Relaxed crystal structures

Zr3Cu3Sb4 (I-43d), relaxed in r2SCAN:
{"group": "I-43d", "cell": {"a": 9.254}, "sites": [["Zr", "12a", 0.375, 0, 0.25], ["Cu", "12b", 0.875, 0, 0.25], ["Sb", "16c", 0.0841, 0.0841, 0.0841]]}

Zr8Rh9Sb9 (I-4m2), relaxed in r2SCAN:
{"group": "I-4m2", "cell": {"a": 13.317, "c": 6.289}, "sites": [["Zr", "8i", 0.3317, 0, 0.0012], ["Zr", "8g", 0.3342, 0.3342, 0], ["Sb", "2b", 0, 0, 0.5], ["Sb", "8i", 0.3331, 0, 0.5016], ["Sb", "8g", 0.1662, 0.1662, 0], ["Rh", "2c", 0, 0.5, 0.25], ["Rh", "8i", 0.1659, 0, 0.7503], ["Rh", "8h", 0.3343, 0.8343, 0.25]]}

Zr8Nb2Sb7 (P-31m), relaxed in PBEsol:
{"group": "P-31m", "cell": {"a": 8.487, "c": 5.751}, "sites": [["Nb", "2c", "1/3", "2/3", 0], ["Zr", "2d", "1/3", "2/3", 0.5], ["Zr", "6k", 0.2684, 0, 0.2727], ["Sb", "6k", 0.6114, 0, 0.2383], ["Sb", "1a", 0, 0, 0]]}

Zr6Ti4Sb7 (P-31m), relaxed in r2SCAN:
{"group": "P-31m", "cell": {"a": 8.494, "c": 5.724}, "sites": [["Ti", "2c", "1/3", "2/3", 0], ["Ti", "2d", "1/3", "2/3", 0.5], ["Zr", "6k", 0.2674, 0, 0.2738], ["Sb", "6k", 0.6083, 0, 0.2438], ["Sb", "1a", 0, 0, 0]]}

Zr8Ti2Sb7 (P-31m), relaxed in r2SCAN:
{"group": "P-31m", "cell": {"a": 8.562, "c": 5.819}, "sites": [["Zr", "2c", "1/3", "2/3", 0], ["Ti", "2d", "1/3", "2/3", 0.5], ["Zr", "6k", 0.2673, 0, 0.2715], ["Sb", "6k", 0.6103, 0, 0.2527], ["Sb", "1a", 0, 0, 0]]}

Zr8Ti2Sb7 (Pnnm), relaxed in r2SCAN:
{"group": "Pnnm", "cell": {"a": 8.575, "b": 5.806, "c": 14.824}, "sites": [["Sb", "2a", 0, 0, 0], ["Ti", "4e", 0, 0, 0.3325], ["Zr", "4f", 0, 0.5, 0.3347], ["Zr", "4g", 0.2677, 0.2694, 0], ["Zr", "8h", 0.8665, 0.2758, 0.1335], ["Sb", "4g", 0.6108, 0.2552, 0], ["Sb", "8h", 0.1939, 0.2398, 0.1951]]}

Zr8Ti2Sb7 (P312), relaxed in r2SCAN:
{"group": "P312", "cell": {"a": 8.56, "c": 5.813}, "sites": [["Zr", "1c", "1/3", "2/3", 0], ["Zr", "1d", "1/3", "2/3", 0.5], ["Ti", "1e", "2/3", "1/3", 0], ["Ti", "1f", "2/3", "1/3", 0.5], ["Zr", "6l", 0.2655, -0.0026, 0.2742], ["Sb", "6l", 0.6144, 0.0089, 0.2452], ["Sb", "1a", 0, 0, 0]]}
